Relaxed crystal structures

RbCu2TaTe4 (Ama2), relaxed in r2SCAN:
{"group": "Ama2", "cell": {"a": 8.255, "b": 20.715, "c": 5.987}, "sites": [["Rb", "4b", 0.25, 0.186, 0], ["Cu", "4a", 0, 0, 0.2517], ["Cu", "4b", 0.25, 0.3976, 0.2428], ["Ta", "4b", 0.25, 0.3969, 0.7425], ["Te", "4b", 0.25, 0.2938, 0.4904], ["Te", "4b", 0.25, 0.5013, 0.4863], ["Te", "8c", 0.0092, 0.1037, 0.496]]}
